Relaxed structures: amorphous SiO2/HfO2 with an oxide layer of 75% Ra and 25% Po

Each slab has the added oxide between SiO2 below and HfO2 above. Learned potentials melted, quenched and relaxed it. DFT then relaxed only its middle, for up to 12 steps.

A slab (Hf24O106Po2Ra6Si24), relaxed in r2SCAN:
162
Lattice="10.5 0 0 0 10.5 0 0 0 30" pbc="T T F"
O 6.747 2.186 5.445
O 5.884 4.93 5.359
O 7.482 9.965 5.511
O 4.007 6.961 5.643
O 6.456 7.503 5.657
O 4.28 2.982 5.808
O 2.395 1.121 5.927
O 2.08 8.963 5.851
Si 5.82 3.424 6.015
O 1.711 3.65 6.011
O 1.597 6.34 5.981
Si 5.43 6.338 6.086
Si 7.099 0.85 6.311
Si 2.645 7.499 6.333
Si 7.484 8.54 6.323
Si 2.865 2.581 6.448
O 9.919 5.189 6.43
O 8.898 7.745 6.37
Si 1.023 4.974 6.622
Si 1.762 10.338 6.682
O 0.201 0.15 7.011
O 5.765 0.5 7.211
O 8.332 1.097 7.331
Si 9.241 6.435 7.26
O 6.34 3.605 7.556
O 5.428 6.012 7.701
O 2.886 7.628 7.937
O 7.07 8.876 7.871
O 3.097 2.569 8.047
O 7.943 5.783 7.951
Si 9.657 0.679 8.142
O 2.472 10.2 8.125
O 1.308 4.886 8.224
Si 6.574 5.019 8.338
O 10.321 6.966 8.381
Si 6.027 9.979 8.462
O 10.076 2.051 8.936
Si 3.154 8.936 8.859
O 4.735 9.194 8.989
O 9.339 9.94 9.175
Si 0.442 5.709 9.32
Si 2.95 3.217 9.639
O 9.808 4.637 9.75
O 6.863 10.411 9.833
O 6.689 4.823 9.872
Si 9.704 3.075 10.142
O 4.391 3.892 10.071
O 2.572 8.64 10.349
Si 8.212 9.584 10.326
O 1.991 4.308 10.403
O 2.629 1.854 10.52
O 0.843 6.582 10.596
O 8.207 2.976 10.739
O 7.732 8.025 10.701
Si 5.471 4.711 10.921
Si 1.686 7.722 11.34
O 0.156 2.717 11.39
O 5.517 6.3 11.389
Si 1.568 2.011 11.75
Si 7.033 6.932 11.739
O 8.954 10.178 11.679
Si 7.76 3.892 12.027
O 7.986 5.589 12.017
O 6.098 3.797 12.115
O 0.562 8.591 12.116
O 1.118 0.53 12.225
O 2.537 6.851 12.439
Si 10.365 10 12.557
Po 1.604 4.968 12.85
O 2.191 2.922 12.978
O 6.858 7.744 13.136
O 8.446 3.291 13.312
O 10.02 10.108 14.093
Ra 7.456 0.834 14.162
O 4.773 9.021 14.2
Po 2.729 9.441 14.338
Si 5.897 7.861 14.487
O 2.25 5.151 14.705
Ra 7.889 5.111 15.023
O 5.378 6.41 14.973
O 2.867 0.538 15.425
O 1.805 8.247 15.625
O 6.819 8.294 15.745
O 6.658 2.687 15.812
O 10.309 6.051 16.143
Ra 0.617 2.025 16.391
Ra 4.173 3.078 16.384
O 8.702 0.966 16.462
Hf 1.849 6.335 16.565
Ra 9.431 8.882 16.672
O 9.086 3.729 16.874
Hf 5.663 6.777 17.103
O 3.703 6.9 17.259
Hf 7.665 2.311 17.461
O 1.975 4.574 17.496
O 5.83 4.936 17.727
Hf 9.619 5.366 17.95
O 8.078 6.677 17.892
O 0.774 7.015 18.285
O 2.508 2.095 18.4
O 5.737 2.187 18.453
O 5.997 7.943 18.659
O 0.295 0.448 18.9
O 7.79 0.625 18.995
O 7.92 3.855 19.106
O 0.076 3.998 19.237
Hf 2.122 3.893 19.449
Hf 5.867 4.014 19.664
O 3.961 4.542 19.718
O 4.046 10.472 19.658
Hf 2.17 0.659 19.774
Hf 7.551 7.451 19.83
O 9.247 8.685 19.873
Hf 5.918 0.598 19.986
O 9.281 6.097 20.126
Ra 3.855 7.502 20.084
Hf 9.331 0.27 20.192
Hf 0.374 7.42 20.22
O 6.637 5.774 20.646
O 1.508 9.162 20.635
Hf 9.189 3.955 20.661
O 1.565 5.805 20.699
O 6.779 9.31 20.73
O 1.778 2.303 20.784
O 6.377 2.34 20.826
O 9.189 2.082 20.916
O 0.095 0.51 22.358
O 5.346 0.508 22.361
O 0.091 3.998 22.369
O 5.342 3.997 22.363
O 0.094 7.496 22.358
O 5.345 7.498 22.356
O 2.62 0.5 22.549
O 2.616 7.494 22.547
O 7.87 0.504 22.557
O 2.616 3.997 22.563
O 7.867 4.001 22.566
O 7.867 7.502 22.554
Hf 1.5 2.248 22.849
Hf 1.499 5.745 22.848
Hf 6.752 5.75 22.845
Hf 1.504 9.248 22.836
Hf 6.754 9.252 22.844
Hf 6.752 2.251 22.851
Hf 4.086 0.497 23.94
Hf 9.339 0.501 23.943
Hf 4.087 3.995 23.945
Hf 4.085 7.495 23.935
Hf 9.336 7.501 23.941
Hf 9.335 4 23.952
O 0.128 2.247 24.322
O 5.376 2.249 24.32
O 5.375 5.749 24.312
O 0.126 5.752 24.319
O 5.375 9.248 24.307
O 0.127 9.252 24.303
O 2.936 2.243 24.375
O 8.188 2.25 24.379
O 2.937 5.75 24.371
O 8.186 5.755 24.373
O 2.937 9.245 24.361
O 8.188 9.251 24.372

A slab (Hf24O106Po2Ra6Si24), relaxed in r2SCAN:
162
Lattice="10.5 0 0 0 10.5 0 0 0 30" pbc="T T F"
O 0.84 8.941 5.325
O 9.098 7.178 5.568
O 5.346 7.885 5.644
O 3.725 9.862 5.589
O 8.989 4.465 5.83
O 6.382 10.398 5.779
O 1.665 0.791 5.892
O 8.192 1.866 5.985
O 4.191 5.452 6.021
O 6.791 5.821 6.045
Si 2.143 9.735 6.03
O 2.261 3.598 6.057
Si 9.937 8.491 6.104
Si 5.168 9.394 6.212
O 8.937 9.77 6.194
Si 8.383 5.905 6.314
Si 5.375 6.476 6.443
Si 7.77 0.373 6.493
Si 1.586 2.216 6.654
Si 9.028 3.075 6.682
Si 2.922 4.879 6.848
O 0.037 2.566 6.861
O 1.899 6.135 7.088
O 2.336 8.826 7.391
O 10.449 7.977 7.559
O 5.347 9.317 7.841
O 8.534 5.994 7.94
Si 1.474 7.513 7.867
O 2.355 1.893 8.041
O 5.153 6.781 8.04
O 7.542 0.557 8.089
O 8.458 3.424 8.18
O 3.437 4.273 8.279
Si 5.214 8.133 8.956
Si 2.932 2.97 9.094
Si 8.52 4.809 9.05
Si 8.576 0.935 9.339
O 9.954 1.827 9.351
O 1.638 7.017 9.417
O 9.978 4.562 9.725
O 3.849 8.643 9.718
O 9.162 9.982 9.76
O 4.063 2.326 10.074
O 1.662 3.254 10.069
O 6.313 7.944 10.107
O 7.45 4.993 10.213
O 1.359 9.883 10.225
Si 0.042 3.101 10.255
O 7.601 1.63 10.433
Si 10.345 9.52 10.744
Si 2.822 9.29 10.77
O 10.264 7.912 10.903
Si 1.183 7.12 10.981
O 3.432 0.107 11.499
Si 4.073 1.576 11.514
O 10.073 2.837 11.74
O 2.309 8.068 11.723
Si 7.532 5.09 11.835
Si 6.37 7.934 11.757
Si 7.148 1.959 11.92
O 0.973 5.835 11.934
O 5.597 1.483 12.046
O 7.702 8.869 12.068
O 6.565 6.333 12.225
O 10.014 10.155 12.237
O 7.085 3.557 12.343
O 8.934 5.425 12.509
O 5.141 8.521 12.531
O 3.353 2.421 12.734
Si 8.534 9.923 12.948
O 7.911 0.991 13.007
Si 10.361 5.851 13.172
Ra 0.638 2.22 13.764
O 10.304 7.285 13.884
Po 4.764 3.276 14.146
O 0.225 4.745 14.301
O 8.692 9.5 14.465
Ra 4.532 8.489 14.993
O 1.865 8.678 15.445
O 3.285 3.433 15.487
Hf 10.424 8.647 15.488
O 7.021 3.69 15.866
Po 8.641 4.884 16.164
Ra 7.832 0.964 16.291
Ra 1.955 5.73 16.308
O 10.314 10.389 16.536
O 5.031 0.052 16.748
Ra 2.327 0.622 16.73
O 9.993 3.46 16.658
O 10.056 7.154 16.812
O 4.238 6.781 17.076
Ra 5.017 3.568 17.873
O 8.595 5.023 18.224
O 6.483 1.597 18.606
O 6.334 8.764 18.609
Hf 5.215 0.039 18.71
O 8.986 1.724 18.698
O 0.919 1.773 18.712
O 0.666 5.425 18.725
O 0.972 8.837 18.744
O 8.941 9.013 18.708
O 2.592 3.82 18.835
O 6.088 5.62 18.779
Hf 4.938 7.259 18.832
Hf 10.091 7.262 18.85
Hf 10.103 3.49 18.855
O 3.667 1.272 19.108
Hf 10.156 0.099 19.186
O 3.794 9.11 19.198
O 3.298 6.785 19.974
Hf 2.283 2.099 20.197
Hf 7.381 5.293 20.22
O 8.648 6.963 20.203
Hf 7.557 1.864 20.268
O 8.721 3.656 20.317
Hf 2.045 5.263 20.301
Hf 2.225 8.659 20.289
Hf 7.546 8.821 20.27
O 3.496 3.772 20.569
O 6.206 0.034 20.684
O 1.202 0.078 20.677
O 8.812 0.104 20.665
O 6.271 3.543 20.712
O 0.782 3.572 20.725
O 0.866 7.099 20.709
O 6.156 7.194 20.767
O 2.084 1.837 22.384
O 7.332 1.848 22.376
O 2.086 5.343 22.383
O 7.335 5.334 22.376
O 2.082 8.839 22.384
O 7.33 8.836 22.375
O 4.806 1.842 22.571
O 10.058 1.842 22.57
O 4.809 5.34 22.569
O 10.061 5.342 22.575
O 4.804 8.842 22.571
O 10.056 8.841 22.57
Hf 0.675 0.091 22.866
Hf 5.921 0.091 22.859
Hf 0.678 3.591 22.866
Hf 5.929 3.591 22.861
Hf 0.677 7.092 22.868
Hf 5.924 7.091 22.858
Hf 3.343 1.839 23.966
Hf 8.59 1.84 23.96
Hf 3.346 5.339 23.964
Hf 8.59 5.338 23.962
Hf 3.34 8.839 23.967
Hf 8.588 8.839 23.959
O 2.049 0.089 24.338
O 7.298 0.092 24.324
O 2.054 3.592 24.336
O 7.301 3.593 24.337
O 2.052 7.092 24.34
O 7.3 7.088 24.328
O 4.492 0.091 24.391
O 9.739 0.09 24.388
O 4.496 3.59 24.389
O 9.743 3.589 24.39
O 4.494 7.089 24.387
O 9.74 7.092 24.392

A slab (Hf24O106Po2Ra6Si24), relaxed in r2SCAN:
162
Lattice="10.5 0 0 0 10.5 0 0 0 30" pbc="T T F"
O 9.739 0.756 5.138
O 1.187 9.284 5.268
O 8.251 6.157 5.549
O 9.006 8.667 5.466
O 8.738 3.546 5.565
Si 10.173 9.781 5.724
O 2.245 6.961 5.925
O 3.973 8.956 5.867
O 6.047 0.08 5.983
Si 9.345 2.083 6.048
O 5.645 2.652 6.074
O 3.972 4.904 6.074
O 6.487 8.022 6.136
Si 2.411 8.58 6.139
Si 8.047 7.609 6.263
Si 8.325 4.835 6.486
Si 5.438 9.182 6.542
O 3.032 2.526 6.592
O 0.265 2.458 6.715
Si 4.377 3.445 6.706
Si 6.451 1.424 6.786
O 8.058 1.578 6.909
Si 2.793 5.747 6.853
Si 1.647 2.975 7.347
O 1.712 4.614 7.325
O 6.914 4.845 7.333
O 10.213 9.863 7.345
O 9.506 5.06 7.599
O 2.159 9.079 7.675
O 8.411 7.379 7.872
O 3.34 6.514 8.165
O 5.422 9.258 8.185
O 5.941 1.275 8.319
O 4.755 3.789 8.266
O 0.404 7.352 8.268
Si 0.667 8.96 8.289
Si 9.608 6.411 8.497
Si 6.05 4.673 8.714
O 1.731 2.239 8.776
Si 5.824 10.427 9.183
O 5.563 6.054 9.353
Si 4.018 6.423 9.639
O 6.94 3.92 9.824
O 0.416 9.411 9.789
O 7.266 10.071 9.833
O 9.388 6.08 10.04
Si 1.162 2.506 10.276
O 0.461 3.971 10.342
O 4.747 0.119 10.377
O 3.187 5.255 10.458
O 0.102 1.366 10.595
O 4.094 7.651 10.691
O 7.919 1.849 11.005
Si 9.952 5.012 11.109
Si 0.201 10.32 11.108
Si 7.787 0.277 11.181
Si 7.418 3.374 11.27
O 2.286 2.547 11.481
O 9.143 10.084 11.713
O 8.723 4.223 11.764
Si 4.91 0.013 11.971
O 0.35 5.792 12.21
O 1.309 10.059 12.159
O 6.545 0.008 12.277
Po 2.39 5.166 12.316
Si 4.402 7.668 12.325
O 6.342 3.379 12.425
O 4.327 1.305 12.715
O 4.237 9.258 12.691
Si 2.96 2.182 12.946
O 5.708 7.073 12.944
O 3.026 6.964 13.007
O 3.676 3.609 13.397
O 1.993 1.621 14.07
Hf 5.669 2.833 14.261
Ra 1.268 9.259 14.498
Po 7.436 10.035 14.636
O 7.194 1.472 14.946
Ra 6.624 6.57 15.45
O 4.364 2.042 15.517
O 6.291 4.111 15.478
O 9.001 9.223 15.757
O 5.994 9.414 15.797
Hf 2.425 2.012 16.13
O 0.92 0.702 16.522
O 2.982 9.119 16.499
O 1.622 3.663 16.573
Si 9.257 8.703 17.349
O 4.996 7.236 17.542
O 8.584 7.213 17.475
O 0.369 8.553 17.516
Hf 4.732 9.105 17.456
Ra 2.236 5.977 17.716
Ra 5.649 2.707 17.79
O 3.147 1.159 17.892
Ra 9.753 2.567 17.96
Hf 1.804 10.076 17.957
O 8.579 9.777 18.334
O 10.197 5.181 18.843
O 5.774 10.369 18.782
O 3.86 4.339 19.125
O 3.423 9.264 19.131
O 7.405 4.485 19.252
Hf 8.38 6.278 19.309
O 0.617 0.035 19.541
O 7.226 7.848 19.85
O 7.944 1.53 20.121
Hf 7.54 9.866 20.104
O 0.433 2.879 20.198
Hf 4.337 0.27 20.274
O 1.577 6.886 20.323
O 5.328 2.061 20.399
Hf 0.351 5.024 20.711
Ra 4.633 7.012 20.704
O 2.799 1.624 20.831
Hf 3.851 3.453 20.838
O 9.599 6.834 20.791
Hf 7.32 3.24 20.91
Hf 0.463 8.417 20.958
Hf 0.885 1.228 21.106
O 9.254 9.672 21.334
O 5.695 9.801 21.333
O 9.022 4.312 21.436
O 5.618 4.404 21.46
O 2.198 4.49 21.474
O 1.97 9.717 21.504
O 0.39 3.039 23.067
O 3.915 3.04 23.07
O 7.403 3.037 23.073
O 0.405 8.29 23.065
O 3.925 8.291 23.063
O 7.415 8.289 23.068
O 0.406 0.318 23.258
O 3.911 0.319 23.256
O 7.409 0.319 23.265
O 0.407 5.565 23.265
O 3.913 5.566 23.266
O 7.409 5.568 23.271
Hf 2.158 4.459 23.55
Hf 2.159 9.708 23.543
Hf 5.661 9.704 23.547
Hf 9.157 9.703 23.549
Hf 5.661 4.453 23.559
Hf 9.155 4.453 23.556
Hf 0.402 1.791 24.65
Hf 3.907 1.79 24.651
Hf 7.405 1.79 24.658
Hf 0.411 7.042 24.651
Hf 3.916 7.045 24.651
Hf 7.413 7.044 24.657
O 2.15 3.089 25.017
O 5.655 3.087 25.035
O 9.149 3.087 25.034
O 2.166 8.342 25.014
O 5.666 8.341 25.026
O 9.162 8.34 25.028
O 2.156 0.649 25.068
O 5.653 0.644 25.074
O 9.158 0.644 25.076
O 2.162 5.903 25.074
O 5.66 5.899 25.082
O 9.164 5.897 25.08

A slab (Hf24O106Po2Ra6Si24), relaxed in r2SCAN:
162
Lattice="10.5 0 0 0 10.5 0 0 0 30" pbc="T T F"
O 8.508 2.124 5.383
O 2.84 7.321 5.433
O 8 7.351 5.393
O 0.157 7.94 5.35
O 0.565 1.267 5.537
O 2.162 9.77 5.547
O 5.884 2.443 5.622
O 5.411 6.386 5.598
O 9.048 9.944 5.748
O 3.276 1.653 5.753
O 7.429 4.682 5.751
Si 1.643 8.293 5.93
Si 9.534 1 6.016
Si 9.2 8.319 5.999
Si 7.337 3.072 6.056
Si 6.974 6.236 6.069
Si 1.981 0.748 6.162
Si 3.934 6.487 6.292
O 3.195 5.057 6.517
Si 4.66 1.943 6.572
O 4.979 0.571 7.388
O 1.437 8.235 7.527
O 9.583 1.3 7.619
O 9.196 7.953 7.602
O 7.467 2.858 7.664
O 4.41 3.12 7.661
O 7.012 6.582 7.67
O 4.149 7.168 7.734
O 1.915 0.639 7.808
Si 3.121 4.091 7.805
O 1.792 3.168 7.937
O 7.395 0.229 8.234
Si 8.22 1.629 8.422
Si 5.835 0.018 8.641
Si 8.152 7.243 8.631
Si 1.863 1.843 8.899
Si 1.634 8.351 9.146
O 5.286 9.064 9.079
O 3.284 4.911 9.208
Si 4.503 7.655 9.181
O 8.703 5.993 9.491
O 7.734 8.355 9.704
O 5.593 1.087 9.822
O 0.388 7.562 9.813
O 3.011 7.735 9.775
O 0.661 1.644 9.947
O 3.127 2.055 9.9
O 0.116 4.092 9.901
O 8.179 2.075 9.963
O 1.711 9.726 10.044
O 5.248 6.51 10.079
O 5.218 3.715 10.353
Si 4.364 5.132 10.446
Si 4.65 2.192 10.457
Si 9.519 5.012 10.468
O 9.426 10.244 10.515
Si 8.27 9.188 11.009
Si 10.414 0.843 11.128
O 8.396 4.239 11.431
Si 0.079 7.457 11.406
Si 8.233 2.633 11.473
O 10.357 5.874 11.674
Si 2.018 9.587 11.691
O 7.088 9.79 11.824
O 3.695 5.335 11.862
O 9.164 8.1 11.87
O 4.492 1.832 12.024
Ra 1.655 3.659 11.958
O 9.613 1.954 12.053
O 1.023 0.32 12.199
O 1.283 8.175 12.206
O 3.448 9.677 12.272
O 7.039 2.263 12.507
Ra 5.399 8.179 12.855
Si 5.635 1.822 13.184
Po 8.57 6.1 13.991
O 5.599 0.455 14.09
O 4.93 2.791 14.283
O 10.45 6.047 14.634
O 7.707 7.643 14.807
Po 3.798 0.653 15.283
O 7.97 4.687 15.321
Ra 2.417 6.94 15.482
O 4.035 9.204 15.49
Ra 7.086 9.565 16.422
Ra 5.911 3.821 16.6
Ra 10.05 3.787 16.627
O 4.659 1.232 16.936
O 4.425 6.126 17.118
O 8.136 1.527 17.169
O 1.172 5.809 17.307
O 6.249 0.008 18.871
O 9.943 -0.001 18.888
O 2.726 2.48 18.939
O 9.536 5.198 18.901
O 6.459 5.266 18.942
Hf 4.697 6.56 18.918
O 6.404 7.814 18.875
O 2.719 10.408 18.927
O 6.187 2.534 19.024
O 9.947 2.518 19.046
O 2.773 7.47 19.018
O 9.671 7.747 18.965
Hf 8.088 1.291 19.068
Hf 0.854 6.498 19.056
Hf 4.518 1.14 19.202
Hf 1.074 1.093 19.441
Hf 8.027 6.471 19.483
O 4.301 4.96 20.131
O 1.17 4.947 20.319
Hf 2.781 3.709 20.525
Hf 6.27 3.878 20.475
Hf 9.763 3.885 20.503
Hf 2.799 8.973 20.473
Hf 6.28 9.178 20.47
Hf 9.79 9.157 20.473
O 8.058 10.257 20.595
O 4.513 10.269 20.691
O 8.031 2.573 20.847
O 4.505 2.475 20.945
O 8.031 5.069 20.92
O 1.009 7.748 20.912
O 4.595 7.76 20.896
O 1.06 10.25 20.874
O 1.054 2.47 21.011
O 8.012 7.784 20.999
O 2.787 3.66 22.62
O 6.284 3.667 22.617
O 9.785 3.661 22.615
O 2.787 8.909 22.619
O 6.285 8.916 22.615
O 9.782 8.912 22.616
O 2.784 1.131 22.811
O 6.284 1.139 22.809
O 9.785 1.134 22.811
O 2.784 6.381 22.813
O 6.284 6.389 22.816
O 9.785 6.384 22.806
Hf 1.036 2.248 23.101
Hf 4.534 2.252 23.101
Hf 8.035 2.252 23.098
Hf 1.035 7.497 23.098
Hf 4.533 7.5 23.103
Hf 8.035 7.503 23.099
Hf 2.784 4.912 24.204
Hf 6.284 4.915 24.204
Hf 9.784 4.914 24.198
Hf 2.784 10.162 24.203
Hf 6.284 10.166 24.199
Hf 9.783 10.163 24.201
O 1.034 0.809 24.63
O 4.534 0.811 24.627
O 8.033 0.813 24.624
O 1.034 3.618 24.572
O 4.535 3.619 24.576
O 8.035 3.62 24.572
O 1.031 6.06 24.627
O 4.532 6.061 24.631
O 8.037 6.062 24.626
O 1.033 8.868 24.57
O 4.536 8.87 24.576
O 8.035 8.87 24.574

A slab (Hf24O106Po2Ra6Si24), relaxed in r2SCAN:
162
Lattice="10.5 0 0 0 10.5 0 0 0 30" pbc="T T F"
O 0.076 7.246 5.133
O 2.615 6.814 5.308
O 3.907 4.44 5.713
O 7.717 6.801 5.662
O 5.443 2.107 5.799
O 6.523 4.466 5.85
O 1.752 9.341 5.774
Si 1.427 7.761 5.884
O 3.986 0.092 5.959
O 5.176 6.732 5.951
Si 3.738 6.014 6.141
Si 9.23 7.217 6.062
O 6.92 10.473 6.145
O 9.103 8.836 6.247
Si 5.208 3.607 6.276
Si 6.545 5.991 6.418
Si 5.449 0.635 6.479
Si 2.524 10.424 6.706
O 1.488 1.186 6.932
Si 8.323 10.082 6.915
O 9.348 0.839 7.117
O 10.342 3.313 7.146
O 9.539 5.99 7.106
O 1.266 7.563 7.501
Si 0.108 1.765 7.626
O 3.376 6.123 7.726
O 5.057 3.62 7.892
Si 10.142 4.735 7.926
O 5.37 0.556 8.098
O 6.45 5.825 8.068
O 2.964 9.984 8.225
O 7.96 9.428 8.342
O 1.083 5.178 8.537
Si 2.001 6.512 8.497
Si 5.653 4.68 8.956
Si 4.172 0.146 9.104
O 0.545 1.833 9.198
O 9.266 4.391 9.287
O 6.659 3.642 9.687
O 3.857 1.536 9.835
O 2.393 7.322 9.794
Si 8.136 9.951 9.915
O 7.753 1.056 9.959
O 2.315 3.8 10.088
O 4.583 5.183 10.081
O 4.56 9.572 10.261
Si 1.305 2.553 10.462
O 9.673 9.669 10.48
Si 6.97 2.358 10.623
Si 9.307 4.103 10.896
Si 3.402 4.548 11.009
O 7.234 9.16 11.002
O 0.079 3.178 11.306
Si 2.225 7.308 11.364
O 2.132 1.681 11.513
Si 3.879 1.784 11.47
O 5.73 1.857 11.497
O 8.132 3.108 11.53
O 0.682 7.632 11.727
O 9.412 5.429 11.762
O 2.703 5.809 11.844
Si 10.18 9.008 11.91
Si 4.323 9.501 11.868
O 3.919 3.399 12.034
O 3.091 8.433 12.099
O 3.972 0.459 12.461
O 8.983 8.083 12.521
Si 7.27 8.5 12.527
O 6.862 6.885 12.625
O 5.481 8.877 12.771
O 0.225 10.035 12.97
Hf 10.13 6.248 13.407
Ra 9.44 1.662 13.652
O 7.463 9.394 13.924
O 0.515 4.554 13.955
Si 6.942 6.207 14.089
O 6.228 4.766 14.164
Po 5.477 2.811 14.414
O 1.255 7.243 14.431
Po 3.291 6.99 14.501
O 8.512 6.113 14.559
O 3.704 3.433 15.028
Hf 5.762 9.23 15.037
O 6.053 7.154 15.099
O 3.687 8.85 15.091
O 5.55 0.737 15.155
Hf 1.735 3.712 15.257
O 0.902 2.032 15.494
Ra 0.947 9.774 15.925
O 8.609 1.064 16.285
O 6.278 2.95 16.268
O 3.365 6.166 16.284
Hf 6.803 0.998 16.878
O 1.297 4.592 16.921
O 6.253 9.45 16.978
Ra 5.966 5.522 17.396
Ra 9.808 2.953 17.822
O 1.781 8.045 17.857
Hf 2.154 6.092 18.032
O 6.56 1.03 18.81
O 4.013 10.087 18.845
O 7.812 4.424 18.878
O 0.785 -0.001 18.992
O 3.756 5.34 18.951
Hf 5.901 9.317 19.203
O 0.64 5.671 19.305
O 7.864 9.444 19.439
Hf 2.389 9.255 19.453
O 5.615 7.393 19.602
O 1.277 2.715 20.089
O 9.159 2.124 20.331
O 2.837 7.582 20.409
Ra 4.13 2.044 20.461
Ra 9.1 7.546 20.64
Hf 7.697 0.676 20.67
Hf 0.484 0.932 20.721
Hf 7.646 3.918 20.721
Hf 4.284 6.255 20.713
Hf 0.868 4.474 20.8
O 6.574 2.346 20.997
O 5.965 5.017 21.235
O 5.963 10.108 21.157
O 2.228 10.395 21.196
O 9.442 4.802 21.342
O 2.702 4.878 21.355
O 9.49 10.2 21.352
O 7.743 1.042 22.949
O 0.75 6.294 22.933
O 4.233 6.295 22.934
O 7.743 6.289 22.93
O 0.746 1.047 22.952
O 4.237 1.047 22.951
O 0.745 3.765 23.144
O 4.245 3.766 23.145
O 7.744 3.76 23.135
O 0.748 9.019 23.134
O 4.243 9.019 23.134
O 7.745 9.015 23.128
Hf 2.494 4.882 23.423
Hf 5.995 4.877 23.418
Hf 9.495 4.876 23.418
Hf 2.495 10.138 23.432
Hf 5.995 10.132 23.427
Hf 9.496 10.132 23.427
Hf 0.744 2.295 24.539
Hf 4.244 2.296 24.538
Hf 7.745 2.293 24.535
Hf 0.747 7.542 24.519
Hf 4.243 7.544 24.52
Hf 7.745 7.541 24.514
O 2.494 1 24.914
O 5.995 0.997 24.904
O 9.494 0.995 24.907
O 2.493 6.25 24.898
O 5.993 6.248 24.885
O 9.496 6.245 24.886
O 5.997 8.688 24.946
O 9.493 8.685 24.944
O 2.495 3.444 24.957
O 5.998 3.442 24.957
O 9.491 3.44 24.956
O 2.495 8.692 24.951

A slab (Hf24O106Po2Ra6Si24), relaxed in r2SCAN:
162
Lattice="10.5 0 0 0 10.5 0 0 0 30" pbc="T T F"
O 3.533 9.895 5.296
O 1.272 0.677 5.385
O 3.287 2.171 5.351
O 3.229 7.18 5.645
O 9.991 2.781 5.739
Si 2.821 0.724 5.899
O 2.45 4.68 5.862
O 5.011 3.895 6.039
O 9.232 0.253 6.088
Si 0.002 1.269 6.146
O 7.404 2.807 6.195
Si 3.462 3.5 6.258
Si 3.416 8.642 6.326
Si 2.376 6.126 6.556
Si 8.826 3.444 6.666
O 0.836 6.633 6.718
O 8.62 5.064 6.765
Si 6.089 3.212 7.043
O 1.993 8.897 7.122
O 7.237 9.408 7.213
O 4.726 8.61 7.259
Si 8.752 9.887 7.387
O 3.221 0.674 7.505
O 6.768 6.92 7.459
Si 0.744 7.982 7.649
O 9.786 8.64 7.56
O 0.48 1.343 7.705
O 5.498 1.942 7.865
O 3.233 3.182 7.858
Si 7.53 5.58 7.881
Si 6.188 8.374 7.877
O 6.457 4.384 8.094
O 3.021 6.167 8.071
O 9.069 2.975 8.208
Si 3.953 1.817 8.407
O 8.807 0.345 8.706
Si 9.789 1.639 8.765
O 1.079 7.584 9.174
O 8.299 5.64 9.304
Si 2.5 6.837 9.486
O 6.044 8.665 9.475
O 3.239 1.687 9.831
O 3.558 7.946 9.968
O 0.283 1.63 10.1
O 2.282 5.774 10.645
Si 1.832 1.87 10.684
Si 4.903 8.481 10.67
Si 8.65 4.983 10.762
O 10.245 5.125 10.922
O 8.245 3.447 11.169
O 1.742 3.367 11.276
Po 8.507 8.949 11.435
O 4.588 9.887 11.409
Si 1.229 4.916 11.531
O 5.524 7.355 11.638
O 5.45 4.69 11.771
O 7.816 5.969 11.765
O 2.254 0.824 11.87
O 10.088 7.99 11.951
O 4.702 1.934 12.173
Si 6.248 6.032 12.32
Si 3.868 0.52 12.408
O 8.256 1.21 12.739
Si 8.223 2.86 12.756
Si 5.214 3.38 12.772
O 1.36 5.227 13.097
O 6.721 3.192 13.371
O 7.96 9.241 13.366
O 9.404 3.468 13.614
O 4.014 3.913 13.726
O 3.648 0.013 13.88
O 6.361 6.226 13.875
Ra 0.732 9.561 13.906
Si 7.953 0.269 14.081
Po 2.049 3.216 14.089
Ra 9.088 5.928 14.613
O 6.479 0.53 14.67
Ra 3.968 6.538 15.022
O 1.615 1.404 15.059
O 9.096 0.266 15.178
O 4.458 2.112 15.686
O 2.654 8.807 15.7
O 2.124 4.154 15.817
O 10.398 7.9 15.899
Si 5.772 1.209 16.002
Hf 3.038 0.326 16.116
O 6.964 2.063 16.731
O 5.101 4.811 16.696
O 5.067 10.482 16.834
Ra 10.29 2.052 17.127
O 8.369 4.952 17.058
Hf 1.394 8.136 17.174
Hf 3.504 3.56 17.38
O 2.746 6.531 17.398
O 1.436 10.136 17.431
Hf 6.667 3.926 17.468
Ra 8.244 8.994 17.463
O 2.747 1.779 17.571
O 5.08 3.079 18.586
O 10.076 7.291 18.666
O 10.355 4.127 19.027
Hf 8.896 5.588 19.041
O 9.261 0.384 19.091
O 2.71 4.347 19.065
O 7.357 7.001 19.068
O 1.936 8.009 19.199
O 7.232 4.38 19.38
Hf 3.204 6.411 19.369
O 4.535 7.972 19.518
Ra 4.031 0.32 19.591
O 1.526 2.039 20.198
O 6.721 1.925 20.41
Hf 1.147 3.993 20.439
O 6.675 9.418 20.405
Hf 0.372 0.501 20.512
Hf 5.602 3.589 20.507
Hf 6.121 7.502 20.465
Hf 0.424 7.655 20.548
Hf 7.909 0.486 20.666
O 4.812 5.657 20.737
O 1.76 5.995 20.757
O 1.621 9.441 20.855
O 9.554 5.93 20.973
O 9.459 1.886 21.143
O 4.166 2.415 21.112
O 9.523 9.256 21.081
O 5.613 0.471 22.647
O 5.614 3.968 22.648
O 5.615 7.47 22.644
O 0.365 0.461 22.661
O 0.366 3.963 22.664
O 0.366 7.465 22.664
O 3.086 0.465 22.842
O 3.089 3.968 22.846
O 3.086 7.468 22.841
O 8.338 0.474 22.854
O 8.34 3.971 22.852
O 8.342 7.473 22.853
Hf 4.206 2.218 23.128
Hf 9.457 2.221 23.148
Hf 4.205 5.72 23.128
Hf 9.457 5.721 23.148
Hf 4.205 9.218 23.126
Hf 9.456 9.224 23.147
Hf 1.624 0.464 24.241
Hf 6.865 0.473 24.236
Hf 1.626 3.965 24.243
Hf 6.867 3.972 24.235
Hf 1.625 7.466 24.243
Hf 6.867 7.473 24.233
O 0.334 2.215 24.617
O 5.575 2.225 24.604
O 0.329 5.713 24.621
O 5.574 5.725 24.602
O 0.329 9.221 24.62
O 5.574 9.223 24.6
O 2.776 2.215 24.66
O 8.017 2.224 24.67
O 2.772 5.719 24.66
O 8.014 5.723 24.665
O 2.773 9.213 24.66
O 8.014 9.224 24.666
